Relaxed structures from a DFT study of these cases:
- a 2-atom Mo cluster on bare TaC(100)
- a single Mo adatom on bare TaC(100)
- a 3-atom Mo cluster on bare TaC(100)
- a 4-atom Mo cluster on bare TaC(100)
- a 5-atom Mo cluster on bare TaC(100)
- a 6-atom Mo cluster on bare TaC(100)

They can include metastable forms and reference structures, such as a clean host or a free molecule. Learned potentials proposed many of the starting structures, and made any amorphous part.

A slab (C52Mo4Ta52, net moment 0.5 μB), relaxed in r2SCAN+rVV10 with the first 52 atoms held:
108
Lattice="11.3545 0 0 0 11.3545 0 0 0 25.2" pbc="T T F"
C 0 0 2
Ta 2.184 0.437 2
C 4.367 0.873 2
Ta 6.551 1.31 2
C 8.734 1.747 2
Ta 10.918 2.184 2
C 1.747 2.62 2
Ta 3.93 3.057 2
C 6.114 3.494 2
Ta 8.298 3.93 2
C 10.481 4.367 2
Ta 1.31 4.804 2
C 3.494 5.24 2
Ta 5.677 5.677 2
C 7.861 6.114 2
Ta 10.044 6.551 2
C 0.873 6.987 2
Ta 3.057 7.424 2
C 5.24 7.861 2
Ta 7.424 8.298 2
C 9.608 8.734 2
Ta 0.437 9.171 2
C 2.62 9.608 2
Ta 4.804 10.044 2
C 6.987 10.481 2
Ta 9.171 10.918 2
Ta 0 0 4.227
C 2.184 0.437 4.227
Ta 4.367 0.873 4.227
C 6.551 1.31 4.227
Ta 8.734 1.747 4.227
C 10.918 2.184 4.227
Ta 1.747 2.62 4.227
C 3.93 3.057 4.227
Ta 6.114 3.494 4.227
C 8.298 3.93 4.227
Ta 10.481 4.367 4.227
C 1.31 4.804 4.227
Ta 3.494 5.24 4.227
C 5.677 5.677 4.227
Ta 7.861 6.114 4.227
C 10.044 6.551 4.227
Ta 0.873 6.987 4.227
C 3.057 7.424 4.227
Ta 5.24 7.861 4.227
C 7.424 8.298 4.227
Ta 9.608 8.734 4.227
C 0.437 9.171 4.227
Ta 2.62 9.608 4.227
C 4.804 10.044 4.227
Ta 6.987 10.481 4.227
C 9.171 10.918 4.227
Ta 2.179 0.434 6.396
Ta 6.551 1.31 6.391
Ta 10.922 2.186 6.396
Ta 3.921 3.062 6.399
Ta 8.303 3.94 6.399
Ta 5.675 5.682 6.396
C 0.873 6.987 6.394
Ta 7.426 8.293 6.396
Ta 4.798 10.035 6.399
Ta 9.181 10.912 6.399
C -0.001 0.008 6.492
C 4.368 0.872 6.469
C 8.733 1.749 6.47
C 1.748 2.612 6.492
C 6.112 3.493 6.47
C 10.476 4.362 6.491
Ta 1.308 4.799 6.482
C 3.498 5.235 6.491
C 7.853 6.113 6.492
Ta 10.04 6.553 6.482
Ta 3.062 7.422 6.482
C 5.248 7.862 6.492
C 9.603 8.74 6.491
Ta 0.439 9.176 6.482
C 2.626 9.613 6.491
C 6.989 10.482 6.47
Ta 4.386 0.887 8.542
Ta 8.715 1.733 8.542
Ta 6.128 3.475 8.542
Ta 0.874 6.987 8.528
Ta 6.974 10.5 8.542
Ta 11.336 0.045 8.58
Ta 1.766 2.575 8.58
Ta 10.427 4.286 8.634
Ta 3.574 5.186 8.634
Ta 7.815 6.095 8.58
Ta 5.286 7.879 8.58
Ta 9.527 8.789 8.634
Ta 2.675 9.688 8.634
C 6.551 1.31 8.717
C 3.934 3.049 8.744
C 8.289 3.926 8.744
C 1.308 4.799 8.657
C 10.04 6.553 8.657
C 3.062 7.422 8.657
C 0.439 9.175 8.657
C 4.812 10.048 8.744
C 9.167 10.926 8.744
C 2.188 0.438 8.752
C 10.914 2.182 8.752
C 5.679 5.673 8.751
C 7.423 8.302 8.751
Mo 1.214 5.271 10.622
Mo 10.511 6.648 10.621
Mo 2.59 7.327 10.622
Mo 0.533 8.704 10.622

A slab (C52Mo4Ta52, net moment 0.9 μB), relaxed in r2SCAN+rVV10 with the first 52 atoms held:
108
Lattice="11.3545 0 0 0 11.3545 0 0 0 25.2" pbc="T T F"
C 0 0 2
Ta 2.184 0.437 2
C 4.367 0.873 2
Ta 6.551 1.31 2
C 8.734 1.747 2
Ta 10.918 2.184 2
C 1.747 2.62 2
Ta 3.93 3.057 2
C 6.114 3.494 2
Ta 8.298 3.93 2
C 10.481 4.367 2
Ta 1.31 4.804 2
C 3.494 5.24 2
Ta 5.677 5.677 2
C 7.861 6.114 2
Ta 10.044 6.551 2
C 0.873 6.987 2
Ta 3.057 7.424 2
C 5.24 7.861 2
Ta 7.424 8.298 2
C 9.608 8.734 2
Ta 0.437 9.171 2
C 2.62 9.608 2
Ta 4.804 10.044 2
C 6.987 10.481 2
Ta 9.171 10.918 2
Ta 0 0 4.227
C 2.184 0.437 4.227
Ta 4.367 0.873 4.227
C 6.551 1.31 4.227
Ta 8.734 1.747 4.227
C 10.918 2.184 4.227
Ta 1.747 2.62 4.227
C 3.93 3.057 4.227
Ta 6.114 3.494 4.227
C 8.298 3.93 4.227
Ta 10.481 4.367 4.227
C 1.31 4.804 4.227
Ta 3.494 5.24 4.227
C 5.677 5.677 4.227
Ta 7.861 6.114 4.227
C 10.044 6.551 4.227
Ta 0.873 6.987 4.227
C 3.057 7.424 4.227
Ta 5.24 7.861 4.227
C 7.424 8.298 4.227
Ta 9.608 8.734 4.227
C 0.437 9.171 4.227
Ta 2.62 9.608 4.227
C 4.804 10.044 4.227
Ta 6.987 10.481 4.227
C 9.171 10.918 4.227
Ta 2.184 0.437 6.382
Ta 6.554 1.318 6.397
Ta 10.912 2.203 6.397
Ta 3.923 3.058 6.394
C 10.479 4.367 6.422
Ta 5.69 5.676 6.398
Ta 3.042 7.415 6.401
Ta 7.444 8.282 6.407
Ta 0.43 9.139 6.406
Ta 4.809 10.051 6.394
Ta 9.17 10.917 6.381
C 0 0 6.476
C 4.368 0.875 6.472
C 8.732 1.747 6.487
C 1.746 2.618 6.488
C 6.11 3.495 6.49
Ta 8.311 3.957 6.497
Ta 1.286 4.821 6.494
C 3.495 5.24 6.488
C 7.858 6.119 6.487
Ta 10.047 6.538 6.546
C 0.876 6.988 6.488
C 5.242 7.862 6.473
C 9.609 8.737 6.487
C 2.62 9.604 6.472
C 6.99 10.483 6.474
Ta 0.009 0.006 8.543
Ta 4.374 0.867 8.543
Ta 5.218 7.886 8.543
Ta 2.629 9.634 8.542
Ta 6.971 10.481 8.544
Ta 8.729 1.701 8.579
Ta 1.77 2.582 8.578
Ta 6.087 3.467 8.565
Ta 10.49 4.301 8.62
Ta 3.529 5.238 8.562
Ta 7.767 6.163 8.648
Ta 9.596 8.803 8.589
C 2.186 0.432 8.721
C 6.541 1.312 8.726
C 10.923 2.147 8.673
C 3.933 3.057 8.73
C 8.275 3.914 8.742
C 1.333 4.786 8.741
C 5.663 5.685 8.739
C 10.037 6.591 8.657
Ta 0.943 7.06 8.65
C 3.069 7.433 8.734
C 7.413 8.314 8.742
C 0.448 9.182 8.739
C 4.805 10.05 8.715
C 9.169 10.927 8.735
Mo 10.071 6.433 10.62
Mo 9.003 4.235 10.799
Mo 0.534 4.804 10.797
Mo 10.472 4.368 12.593

A slab (C52Mo4Ta52, net moment 0.6 μB), relaxed in r2SCAN+rVV10 with the first 52 atoms held:
108
Lattice="11.3545 0 0 0 11.3545 0 0 0 25.2" pbc="T T F"
C 0 0 2
Ta 2.184 0.437 2
C 4.367 0.873 2
Ta 6.551 1.31 2
C 8.734 1.747 2
Ta 10.918 2.184 2
C 1.747 2.62 2
Ta 3.93 3.057 2
C 6.114 3.494 2
Ta 8.298 3.93 2
C 10.481 4.367 2
Ta 1.31 4.804 2
C 3.494 5.24 2
Ta 5.677 5.677 2
C 7.861 6.114 2
Ta 10.044 6.551 2
C 0.873 6.987 2
Ta 3.057 7.424 2
C 5.24 7.861 2
Ta 7.424 8.298 2
C 9.608 8.734 2
Ta 0.437 9.171 2
C 2.62 9.608 2
Ta 4.804 10.044 2
C 6.987 10.481 2
Ta 9.171 10.918 2
Ta 0 0 4.227
C 2.184 0.437 4.227
Ta 4.367 0.873 4.227
C 6.551 1.31 4.227
Ta 8.734 1.747 4.227
C 10.918 2.184 4.227
Ta 1.747 2.62 4.227
C 3.93 3.057 4.227
Ta 6.114 3.494 4.227
C 8.298 3.93 4.227
Ta 10.481 4.367 4.227
C 1.31 4.804 4.227
Ta 3.494 5.24 4.227
C 5.677 5.677 4.227
Ta 7.861 6.114 4.227
C 10.044 6.551 4.227
Ta 0.873 6.987 4.227
C 3.057 7.424 4.227
Ta 5.24 7.861 4.227
C 7.424 8.298 4.227
Ta 9.608 8.734 4.227
C 0.437 9.171 4.227
Ta 2.62 9.608 4.227
C 4.804 10.044 4.227
Ta 6.987 10.481 4.227
C 9.171 10.918 4.227
Ta 2.181 0.437 6.388
Ta 6.546 1.326 6.387
Ta 10.918 2.179 6.379
Ta 8.265 3.94 6.408
Ta 1.33 4.812 6.397
C 3.493 5.241 6.431
Ta 10.045 6.554 6.381
Ta 7.409 8.273 6.408
Ta 0.447 9.168 6.398
Ta 4.803 10.033 6.4
Ta 9.179 10.915 6.392
C 4.368 0.871 6.487
C 8.731 1.748 6.474
C 1.744 2.618 6.485
Ta 3.948 3.074 6.467
C 6.112 3.491 6.496
C 10.482 4.367 6.477
Ta 5.665 5.672 6.524
C 7.866 6.113 6.484
C 0.876 6.99 6.489
Ta 3.085 7.411 6.51
C 5.247 7.861 6.479
C 9.61 8.733 6.473
C 2.623 9.609 6.491
C 6.991 10.481 6.472
C 0.002 11.353 6.472
Ta 8.75 1.746 8.54
Ta 10.494 4.354 8.542
Ta 9.606 8.752 8.542
Ta 7.013 10.503 8.538
Ta 11.345 11.348 8.541
Ta 4.371 0.839 8.557
Ta 1.719 2.584 8.565
Ta 3.422 5.227 8.639
C 5.719 5.668 8.637
Ta 7.935 6.127 8.588
Ta 0.829 6.997 8.577
Ta 5.286 7.965 8.633
Ta 2.598 9.642 8.566
C 2.179 0.433 8.726
C 6.555 1.304 8.727
C 10.909 2.182 8.719
C 3.917 3.026 8.732
Ta 6.145 3.435 8.656
C 8.304 3.923 8.727
C 1.274 4.795 8.682
C 10.056 6.554 8.737
C 3.055 7.45 8.743
C 7.445 8.317 8.734
C 0.441 9.179 8.729
C 4.813 10.063 8.743
C 9.176 10.919 8.713
Mo 5.594 5.741 10.627
Mo 3.433 6.72 10.775
Mo 3.876 3.85 10.858
Mo 3.984 5.136 12.637

A slab (C52Mo4Ta52), relaxed in RPBE with the first 52 atoms held:
108
Lattice="11.3545 0 0 0 11.3545 0 0 0 25.2" pbc="T T F"
C 0 0 2
Ta 2.184 0.437 2
C 4.367 0.873 2
Ta 6.551 1.31 2
C 8.734 1.747 2
Ta 10.918 2.184 2
C 1.747 2.62 2
Ta 3.93 3.057 2
C 6.114 3.494 2
Ta 8.298 3.93 2
C 10.481 4.367 2
Ta 1.31 4.804 2
C 3.494 5.24 2
Ta 5.677 5.677 2
C 7.861 6.114 2
Ta 10.044 6.551 2
C 0.873 6.987 2
Ta 3.057 7.424 2
C 5.24 7.861 2
Ta 7.424 8.298 2
C 9.608 8.734 2
Ta 0.437 9.171 2
C 2.62 9.608 2
Ta 4.804 10.044 2
C 6.987 10.481 2
Ta 9.171 10.918 2
Ta 0 0 4.227
C 2.184 0.437 4.227
Ta 4.367 0.873 4.227
C 6.551 1.31 4.227
Ta 8.734 1.747 4.227
C 10.918 2.184 4.227
Ta 1.747 2.62 4.227
C 3.93 3.057 4.227
Ta 6.114 3.494 4.227
C 8.298 3.93 4.227
Ta 10.481 4.367 4.227
C 1.31 4.804 4.227
Ta 3.494 5.24 4.227
C 5.677 5.677 4.227
Ta 7.861 6.114 4.227
C 10.044 6.551 4.227
Ta 0.873 6.987 4.227
C 3.057 7.424 4.227
Ta 5.24 7.861 4.227
C 7.424 8.298 4.227
Ta 9.608 8.734 4.227
C 0.437 9.171 4.227
Ta 2.62 9.608 4.227
C 4.804 10.044 4.227
Ta 6.987 10.481 4.227
C 9.171 10.918 4.227
Ta 2.18 0.434 6.43
Ta 6.551 1.31 6.423
Ta 10.922 2.186 6.43
Ta 3.922 3.062 6.432
Ta 8.303 3.939 6.432
Ta 5.675 5.681 6.429
C 0.873 6.987 6.433
Ta 7.426 8.294 6.429
Ta 4.799 10.036 6.432
Ta 9.18 10.913 6.431
C -0.001 0.007 6.517
C 4.368 0.872 6.497
C 8.733 1.748 6.497
C 1.748 2.613 6.517
C 6.113 3.492 6.497
C 10.476 4.363 6.521
Ta 1.308 4.799 6.514
C 3.498 5.236 6.521
C 7.854 6.113 6.517
Ta 10.04 6.553 6.514
Ta 3.062 7.421 6.514
C 5.247 7.861 6.517
C 9.604 8.739 6.521
Ta 0.439 9.176 6.514
C 2.625 9.611 6.521
C 6.989 10.482 6.497
Ta 11.337 0.046 8.633
Ta 4.385 0.885 8.596
Ta 8.717 1.735 8.596
Ta 1.765 2.574 8.633
Ta 6.125 3.476 8.596
Ta 7.815 6.096 8.633
Ta 0.873 6.987 8.592
Ta 5.286 7.879 8.633
Ta 6.976 10.499 8.596
Ta 10.428 4.29 8.69
C 1.308 4.8 8.725
Ta 3.571 5.187 8.69
C 10.04 6.553 8.725
C 3.061 7.421 8.725
Ta 9.53 8.787 8.69
C 0.439 9.175 8.725
Ta 2.674 9.685 8.69
C 2.188 0.438 8.822
C 6.551 1.31 8.784
C 10.914 2.182 8.822
C 3.934 3.046 8.813
C 8.287 3.927 8.813
C 5.678 5.673 8.822
C 7.423 8.302 8.822
C 4.815 10.048 8.813
C 9.167 10.929 8.813
Mo 1.216 5.257 10.713
Mo 10.497 6.646 10.713
Mo 2.604 7.329 10.713
Mo 0.531 8.717 10.713

A slab (C52Mo4Ta52), relaxed in PBEsol with the first 52 atoms held:
108
Lattice="11.3545 0 0 0 11.3545 0 0 0 25.2" pbc="T T F"
C 0 0 2
Ta 2.184 0.437 2
C 4.367 0.873 2
Ta 6.551 1.31 2
C 8.734 1.747 2
Ta 10.918 2.184 2
C 1.747 2.62 2
Ta 3.93 3.057 2
C 6.114 3.494 2
Ta 8.298 3.93 2
C 10.481 4.367 2
Ta 1.31 4.804 2
C 3.494 5.24 2
Ta 5.677 5.677 2
C 7.861 6.114 2
Ta 10.044 6.551 2
C 0.873 6.987 2
Ta 3.057 7.424 2
C 5.24 7.861 2
Ta 7.424 8.298 2
C 9.608 8.734 2
Ta 0.437 9.171 2
C 2.62 9.608 2
Ta 4.804 10.044 2
C 6.987 10.481 2
Ta 9.171 10.918 2
Ta 0 0 4.227
C 2.184 0.437 4.227
Ta 4.367 0.873 4.227
C 6.551 1.31 4.227
Ta 8.734 1.747 4.227
C 10.918 2.184 4.227
Ta 1.747 2.62 4.227
C 3.93 3.057 4.227
Ta 6.114 3.494 4.227
C 8.298 3.93 4.227
Ta 10.481 4.367 4.227
C 1.31 4.804 4.227
Ta 3.494 5.24 4.227
C 5.677 5.677 4.227
Ta 7.861 6.114 4.227
C 10.044 6.551 4.227
Ta 0.873 6.987 4.227
C 3.057 7.424 4.227
Ta 5.24 7.861 4.227
C 7.424 8.298 4.227
Ta 9.608 8.734 4.227
C 0.437 9.171 4.227
Ta 2.62 9.608 4.227
C 4.804 10.044 4.227
Ta 6.987 10.481 4.227
C 9.171 10.918 4.227
Ta 2.18 0.434 6.389
Ta 6.551 1.31 6.383
Ta 10.922 2.186 6.389
Ta 3.921 3.063 6.391
Ta 8.303 3.94 6.391
Ta 5.675 5.681 6.389
C 0.873 6.987 6.383
Ta 7.427 8.294 6.389
Ta 4.798 10.035 6.391
Ta 9.18 10.912 6.391
C -0.001 0.008 6.472
C 4.368 0.872 6.454
C 8.733 1.749 6.454
C 1.747 2.612 6.473
C 6.112 3.493 6.454
C 10.476 4.362 6.475
Ta 1.308 4.798 6.463
C 3.498 5.235 6.475
C 7.853 6.113 6.472
Ta 10.038 6.553 6.463
Ta 3.063 7.422 6.463
C 5.248 7.861 6.472
C 9.603 8.74 6.475
Ta 0.439 9.177 6.463
C 2.626 9.613 6.475
C 6.989 10.482 6.454
Ta 4.384 0.886 8.52
Ta 8.717 1.735 8.52
Ta 6.126 3.477 8.52
Ta 0.874 6.987 8.499
Ta 6.975 10.498 8.52
Ta 11.337 0.045 8.553
Ta 1.764 2.576 8.554
Ta 10.429 4.29 8.607
C 1.308 4.801 8.64
Ta 3.571 5.188 8.607
Ta 7.816 6.097 8.553
C 10.042 6.553 8.64
C 3.059 7.422 8.64
Ta 5.285 7.878 8.553
Ta 9.53 8.786 8.607
C 0.439 9.173 8.64
Ta 2.672 9.685 8.607
C 2.187 0.438 8.728
C 6.551 1.31 8.694
C 10.914 2.183 8.728
C 3.934 3.048 8.72
C 8.288 3.927 8.72
C 5.678 5.673 8.728
C 7.423 8.301 8.728
C 4.813 10.047 8.72
C 9.168 10.927 8.72
Mo 1.213 5.274 10.587
Mo 10.514 6.648 10.587
Mo 2.587 7.326 10.587
Mo 0.534 8.701 10.587

A slab (C52Mo4Ta52), relaxed in RPBE with the first 52 atoms held:
108
Lattice="11.3545 0 0 0 11.3545 0 0 0 25.2" pbc="T T F"
C 0 0 2
Ta 2.184 0.437 2
C 4.367 0.873 2
Ta 6.551 1.31 2
C 8.734 1.747 2
Ta 10.918 2.184 2
C 1.747 2.62 2
Ta 3.93 3.057 2
C 6.114 3.494 2
Ta 8.298 3.93 2
C 10.481 4.367 2
Ta 1.31 4.804 2
C 3.494 5.24 2
Ta 5.677 5.677 2
C 7.861 6.114 2
Ta 10.044 6.551 2
C 0.873 6.987 2
Ta 3.057 7.424 2
C 5.24 7.861 2
Ta 7.424 8.298 2
C 9.608 8.734 2
Ta 0.437 9.171 2
C 2.62 9.608 2
Ta 4.804 10.044 2
C 6.987 10.481 2
Ta 9.171 10.918 2
Ta 0 0 4.227
C 2.184 0.437 4.227
Ta 4.367 0.873 4.227
C 6.551 1.31 4.227
Ta 8.734 1.747 4.227
C 10.918 2.184 4.227
Ta 1.747 2.62 4.227
C 3.93 3.057 4.227
Ta 6.114 3.494 4.227
C 8.298 3.93 4.227
Ta 10.481 4.367 4.227
C 1.31 4.804 4.227
Ta 3.494 5.24 4.227
C 5.677 5.677 4.227
Ta 7.861 6.114 4.227
C 10.044 6.551 4.227
Ta 0.873 6.987 4.227
C 3.057 7.424 4.227
Ta 5.24 7.861 4.227
C 7.424 8.298 4.227
Ta 9.608 8.734 4.227
C 0.437 9.171 4.227
Ta 2.62 9.608 4.227
C 4.804 10.044 4.227
Ta 6.987 10.481 4.227
C 9.171 10.918 4.227
Ta 2.186 0.434 6.415
Ta 6.551 1.319 6.428
Ta 10.912 2.206 6.427
Ta 3.925 3.058 6.425
Ta 5.691 5.678 6.431
Ta 3.043 7.418 6.433
Ta 7.442 8.28 6.441
Ta 0.433 9.139 6.441
Ta 4.808 10.049 6.427
Ta 9.169 10.916 6.414
C 0 0 6.503
C 4.367 0.875 6.498
C 8.731 1.749 6.515
C 1.747 2.619 6.517
C 6.112 3.497 6.515
Ta 8.31 3.96 6.519
C 10.479 4.369 6.469
Ta 1.284 4.825 6.515
C 3.494 5.241 6.515
C 7.859 6.119 6.517
C 0.875 6.987 6.518
C 5.242 7.861 6.502
C 9.609 8.738 6.509
C 2.621 9.604 6.5
C 6.988 10.482 6.501
Ta 10.046 6.543 6.574
Ta 0.009 0.007 8.595
Ta 4.373 0.867 8.597
Ta 8.72 1.707 8.624
Ta 1.775 2.587 8.623
Ta 6.086 3.474 8.616
Ta 3.526 5.239 8.615
Ta 5.225 7.881 8.599
Ta 9.594 8.816 8.639
Ta 2.627 9.627 8.598
Ta 6.971 10.482 8.599
C 10.923 2.149 8.741
Ta 10.491 4.301 8.715
Ta 7.78 6.144 8.712
C 10.036 6.595 8.716
Ta 0.939 7.036 8.715
C 2.186 0.431 8.789
C 6.541 1.311 8.793
C 3.931 3.054 8.799
C 8.272 3.917 8.832
C 1.336 4.789 8.83
C 5.662 5.683 8.807
C 3.073 7.431 8.805
C 7.414 8.317 8.811
C 0.447 9.184 8.806
C 4.806 10.049 8.784
C 9.169 10.932 8.804
Mo 10.05 6.537 10.692
Mo 9.021 4.265 10.943
Mo 0.507 4.821 10.943
Mo 10.408 4.717 12.743

A slab (C52Mo4Ta52), relaxed in PBEsol with the first 52 atoms held:
108
Lattice="11.3545 0 0 0 11.3545 0 0 0 25.2" pbc="T T F"
C 0 0 2
Ta 2.184 0.437 2
C 4.367 0.873 2
Ta 6.551 1.31 2
C 8.734 1.747 2
Ta 10.918 2.184 2
C 1.747 2.62 2
Ta 3.93 3.057 2
C 6.114 3.494 2
Ta 8.298 3.93 2
C 10.481 4.367 2
Ta 1.31 4.804 2
C 3.494 5.24 2
Ta 5.677 5.677 2
C 7.861 6.114 2
Ta 10.044 6.551 2
C 0.873 6.987 2
Ta 3.057 7.424 2
C 5.24 7.861 2
Ta 7.424 8.298 2
C 9.608 8.734 2
Ta 0.437 9.171 2
C 2.62 9.608 2
Ta 4.804 10.044 2
C 6.987 10.481 2
Ta 9.171 10.918 2
Ta 0 0 4.227
C 2.184 0.437 4.227
Ta 4.367 0.873 4.227
C 6.551 1.31 4.227
Ta 8.734 1.747 4.227
C 10.918 2.184 4.227
Ta 1.747 2.62 4.227
C 3.93 3.057 4.227
Ta 6.114 3.494 4.227
C 8.298 3.93 4.227
Ta 10.481 4.367 4.227
C 1.31 4.804 4.227
Ta 3.494 5.24 4.227
C 5.677 5.677 4.227
Ta 7.861 6.114 4.227
C 10.044 6.551 4.227
Ta 0.873 6.987 4.227
C 3.057 7.424 4.227
Ta 5.24 7.861 4.227
C 7.424 8.298 4.227
Ta 9.608 8.734 4.227
C 0.437 9.171 4.227
Ta 2.62 9.608 4.227
C 4.804 10.044 4.227
Ta 6.987 10.481 4.227
C 9.171 10.918 4.227
Ta 2.185 0.434 6.378
Ta 6.551 1.318 6.388
Ta 10.912 2.206 6.39
Ta 3.926 3.058 6.385
C 10.479 4.368 6.412
Ta 5.69 5.677 6.391
Ta 3.042 7.417 6.394
Ta 7.44 8.281 6.397
Ta 0.434 9.141 6.398
Ta 4.808 10.05 6.386
Ta 9.169 10.918 6.376
C 0 0.001 6.458
C 4.367 0.874 6.455
C 8.73 1.75 6.471
C 1.747 2.619 6.471
C 6.111 3.495 6.469
Ta 8.307 3.957 6.468
Ta 1.288 4.822 6.465
C 3.495 5.241 6.47
C 7.858 6.119 6.469
Ta 10.048 6.541 6.494
C 0.876 6.988 6.469
C 5.242 7.861 6.458
C 9.608 8.741 6.463
C 2.622 9.604 6.457
C 6.988 10.482 6.457
Ta 0.008 0.009 8.52
Ta 4.373 0.867 8.52
Ta 8.722 1.707 8.548
Ta 1.774 2.587 8.547
Ta 6.085 3.473 8.539
Ta 3.528 5.24 8.538
Ta 5.224 7.879 8.522
Ta 2.626 9.626 8.52
Ta 6.971 10.481 8.521
Ta 10.49 4.304 8.601
Ta 7.779 6.144 8.618
C 10.036 6.595 8.621
Ta 0.939 7.037 8.622
Ta 9.594 8.814 8.553
C 2.186 0.431 8.695
C 6.541 1.311 8.701
C 10.923 2.149 8.663
C 3.931 3.054 8.706
C 8.272 3.92 8.735
C 1.334 4.792 8.734
C 5.663 5.683 8.715
C 3.071 7.431 8.712
C 7.417 8.314 8.718
C 0.445 9.181 8.714
C 4.805 10.048 8.691
C 9.168 10.93 8.706
Mo 10.056 6.496 10.569
Mo 9.033 4.24 10.777
Mo 0.506 4.794 10.778
Mo 10.408 4.721 12.552

A slab (C52Mo5Ta52, net moment 1.9 μB), relaxed in r2SCAN+rVV10 with the first 52 atoms held:
109
Lattice="11.3545 0 0 0 11.3545 0 0 0 25.2" pbc="T T F"
C 0 0 2
Ta 2.184 0.437 2
C 4.367 0.873 2
Ta 6.551 1.31 2
C 8.734 1.747 2
Ta 10.918 2.184 2
C 1.747 2.62 2
Ta 3.93 3.057 2
C 6.114 3.494 2
Ta 8.298 3.93 2
C 10.481 4.367 2
Ta 1.31 4.804 2
C 3.494 5.24 2
Ta 5.677 5.677 2
C 7.861 6.114 2
Ta 10.044 6.551 2
C 0.873 6.987 2
Ta 3.057 7.424 2
C 5.24 7.861 2
Ta 7.424 8.298 2
C 9.608 8.734 2
Ta 0.437 9.171 2
C 2.62 9.608 2
Ta 4.804 10.044 2
C 6.987 10.481 2
Ta 9.171 10.918 2
Ta 0 0 4.227
C 2.184 0.437 4.227
Ta 4.367 0.873 4.227
C 6.551 1.31 4.227
Ta 8.734 1.747 4.227
C 10.918 2.184 4.227
Ta 1.747 2.62 4.227
C 3.93 3.057 4.227
Ta 6.114 3.494 4.227
C 8.298 3.93 4.227
Ta 10.481 4.367 4.227
C 1.31 4.804 4.227
Ta 3.494 5.24 4.227
C 5.677 5.677 4.227
Ta 7.861 6.114 4.227
C 10.044 6.551 4.227
Ta 0.873 6.987 4.227
C 3.057 7.424 4.227
Ta 5.24 7.861 4.227
C 7.424 8.298 4.227
Ta 9.608 8.734 4.227
C 0.437 9.171 4.227
Ta 2.62 9.608 4.227
C 4.804 10.044 4.227
Ta 6.987 10.481 4.227
C 9.171 10.918 4.227
Ta 6.542 1.313 6.401
C 1.744 2.618 6.399
Ta 8.298 3.932 6.392
Ta 5.683 5.667 6.401
Ta 3.052 7.413 6.393
Ta 7.441 8.29 6.4
Ta 0.435 9.165 6.402
Ta 4.804 10.053 6.391
Ta 9.179 10.912 6.4
Ta 2.185 0.441 6.471
C 4.369 0.872 6.489
C 8.723 1.74 6.484
Ta 10.912 2.185 6.464
Ta 3.923 3.061 6.48
C 6.116 3.492 6.486
C 10.469 4.366 6.464
Ta 1.297 4.815 6.461
C 3.5 5.245 6.477
C 7.866 6.113 6.481
Ta 10.076 6.539 6.537
C 0.881 6.995 6.48
C 5.251 7.861 6.467
C 9.613 8.732 6.487
C 2.626 9.602 6.481
C 6.988 10.477 6.471
C 11.351 11.348 6.486
Ta 1.74 2.632 8.545
Ta 5.266 7.88 8.538
Ta 6.995 10.46 8.545
Ta 4.442 0.834 8.627
Ta 8.675 1.708 8.566
Ta 6.151 3.499 8.569
C 1.328 4.803 8.553
Ta 3.575 5.322 8.606
Ta 7.812 6.122 8.57
Ta 9.585 8.762 8.578
Ta 2.653 9.571 8.558
Ta 11.308 11.291 8.614
C 2.181 0.426 8.654
C 6.548 1.301 8.741
C 10.904 2.173 8.716
C 3.919 3.052 8.735
C 8.262 3.906 8.728
Ta 10.356 4.326 8.66
C 10.061 6.539 8.725
Ta 0.903 7.056 8.685
C 3.083 7.441 8.731
C 7.433 8.294 8.735
C 0.45 9.188 8.748
C 4.817 10.04 8.736
C 9.164 10.911 8.748
C 5.688 5.681 8.752
Mo 1.216 4.667 10.519
Mo 2.079 0.833 10.64
Mo 10.581 6.127 10.643
Mo 0.166 2.373 10.686
Mo 3.258 2.894 10.697
